Relaxed structures from a DFT study of these cases:
- Mg in place of one Pd atom in the top plane of the Pd(111) surface
- Mg in place of one Pd atom 2.3 Å below the Pd(111) surface
- Mg in place of one Pd atom 4.5 Å below the Pd(111) surface

They can include metastable forms, forms that only their symmetry keeps from distorting, and reference structures, such as a clean host or a free molecule. Many lattices were held, and may come from another functional. Learned potentials proposed many of the starting structures, and made any amorphous part.

A slab (1 Mg and 53 Pd atoms), relaxed in rev-vdW-DF2 with the first 18 atoms held:
54
Lattice="8.2915 0 0 -4.1457 7.1806 0 0 0 24.8" pbc="T T F"
Pd 0 1.596 5.5
Pd 2.764 1.596 5.5
Pd 5.528 1.596 5.5
Pd -1.382 3.989 5.5
Pd 1.382 3.989 5.5
Pd 4.146 3.989 5.5
Pd -2.764 6.383 5.5
Pd 0 6.383 5.5
Pd 2.764 6.383 5.5
Pd 1.382 0.798 7.757
Pd 4.146 0.798 7.757
Pd 6.91 0.798 7.757
Pd 0 3.191 7.757
Pd 2.764 3.191 7.757
Pd 5.528 3.191 7.757
Pd -1.382 5.585 7.757
Pd 1.382 5.585 7.757
Pd 4.146 5.585 7.757
Pd 0 0.001 10.001
Pd 2.764 0.002 10.004
Pd 5.528 0.003 10.004
Pd 1.383 2.393 10.004
Pd 4.146 2.394 10.011
Pd 6.908 2.394 10.004
Pd 0.001 4.788 9.988
Pd 2.765 4.787 10.004
Pd 5.526 4.787 10.003
Pd -1.38 3.992 12.245
Pd 1.382 3.991 12.245
Pd 0.001 6.384 12.245
Pd 0 1.596 12.253
Pd 2.767 1.599 12.27
Pd 5.526 1.599 12.27
Pd 4.146 3.988 12.27
Pd -2.765 6.385 12.253
Pd 2.765 6.385 12.253
Pd 1.384 0.802 14.502
Pd 4.146 0.807 14.535
Pd 6.908 0.802 14.502
Pd 0 3.196 14.494
Pd 2.77 3.19 14.535
Pd 5.522 3.19 14.535
Pd -1.38 5.586 14.494
Pd 1.381 5.586 14.494
Pd 4.146 5.585 14.502
Pd 0.001 0.004 16.741
Pd 2.765 0.009 16.761
Pd 5.528 0.009 16.761
Pd 1.389 2.394 16.761
Pd 6.904 2.394 16.762
Pd 0.001 4.79 16.753
Pd 2.77 4.786 16.761
Pd 5.523 4.786 16.761
Mg 4.146 2.396 16.852

A slab (1 Mg and 53 Pd atoms), relaxed in rev-vdW-DF2 with the first 18 atoms held:
54
Lattice="8.2915 0 0 -4.1457 7.1806 0 0 0 24.8" pbc="T T F"
Pd 0 1.596 5.5
Pd 2.764 1.596 5.5
Pd 5.528 1.596 5.5
Pd -1.382 3.989 5.5
Pd 1.382 3.989 5.5
Pd 4.146 3.989 5.5
Pd -2.764 6.383 5.5
Pd 0 6.383 5.5
Pd 2.764 6.383 5.5
Pd 1.382 0.798 7.757
Pd 4.146 0.798 7.757
Pd 6.91 0.798 7.757
Pd 0 3.191 7.757
Pd 2.764 3.191 7.757
Pd 5.528 3.191 7.757
Pd -1.382 5.585 7.757
Pd 1.382 5.585 7.757
Pd 4.146 5.585 7.757
Pd 0 0.002 10.002
Pd 2.765 0.001 10.009
Pd 5.526 0.001 10.009
Pd -1.378 2.396 10
Pd 1.379 2.396 10
Pd 4.146 2.392 10.009
Pd -2.762 4.786 10.002
Pd 0 4.784 10
Pd 2.763 4.787 10.002
Pd 0.001 1.595 12.263
Pd 2.772 1.592 12.268
Pd 5.521 1.592 12.268
Pd -1.382 3.99 12.263
Pd 1.383 3.99 12.263
Pd 4.147 3.988 12.253
Pd -2.761 6.384 12.253
Pd 0.001 6.392 12.268
Pd 2.763 6.384 12.252
Pd 1.4 0.797 14.503
Pd 6.893 0.796 14.503
Pd 0.001 3.192 14.511
Pd 2.775 3.178 14.503
Pd 5.518 3.177 14.503
Pd -1.374 5.601 14.503
Pd 1.376 5.601 14.503
Pd 4.146 5.585 14.482
Mg 4.147 0.798 14.567
Pd 0.001 0.002 16.744
Pd -2.762 4.787 16.744
Pd 2.764 4.787 16.744
Pd 2.767 0.001 16.777
Pd 5.527 0.001 16.777
Pd 1.387 2.392 16.765
Pd 4.146 2.392 16.777
Pd 6.907 2.392 16.764
Pd 0.001 4.792 16.764

A slab (1 Mg and 53 Pd atoms), relaxed in rev-vdW-DF2 with the first 18 atoms held:
54
Lattice="8.2915 0 0 -4.1457 7.1806 0 0 0 24.8" pbc="T T F"
Pd 0 1.596 5.5
Pd 2.764 1.596 5.5
Pd 5.528 1.596 5.5
Pd -1.382 3.989 5.5
Pd 1.382 3.989 5.5
Pd 4.146 3.989 5.5
Pd -2.764 6.383 5.5
Pd 0 6.383 5.5
Pd 2.764 6.383 5.5
Pd 1.382 0.798 7.757
Pd 4.146 0.798 7.757
Pd 6.91 0.798 7.757
Pd 0 3.191 7.757
Pd 2.764 3.191 7.757
Pd 5.528 3.191 7.757
Pd -1.382 5.585 7.757
Pd 1.382 5.585 7.757
Pd 4.146 5.585 7.757
Pd 1.383 2.395 10.01
Pd 4.145 2.391 10.006
Pd 6.908 2.395 10.01
Pd -2.762 4.789 10.005
Pd 0 4.792 10.011
Pd 2.761 4.789 10.005
Pd -1.378 7.178 10.01
Pd 1.377 7.178 10.01
Pd 4.145 7.179 10.01
Pd 0 1.596 12.262
Pd 2.77 1.584 12.259
Pd 5.52 1.584 12.259
Pd -1.375 4.002 12.26
Pd 1.374 4.002 12.26
Pd 4.145 3.99 12.252
Pd -2.75 6.384 12.259
Mg 0 6.383 12.265
Pd 2.749 6.384 12.259
Pd 1.383 0.798 14.504
Pd 4.145 0.798 14.503
Pd 6.908 0.798 14.504
Pd -0.001 3.194 14.504
Pd 2.764 3.193 14.504
Pd 5.526 3.193 14.504
Pd -1.381 5.587 14.503
Pd 1.38 5.587 14.503
Pd 4.145 5.585 14.504
Pd -0.001 0.001 16.766
Pd 2.765 0.002 16.761
Pd 5.525 0.002 16.761
Pd -1.383 2.396 16.766
Pd 1.382 2.396 16.766
Pd 4.145 2.407 16.784
Pd -0.001 4.792 16.761
Pd 2.773 4.784 16.783
Pd 5.517 4.784 16.783
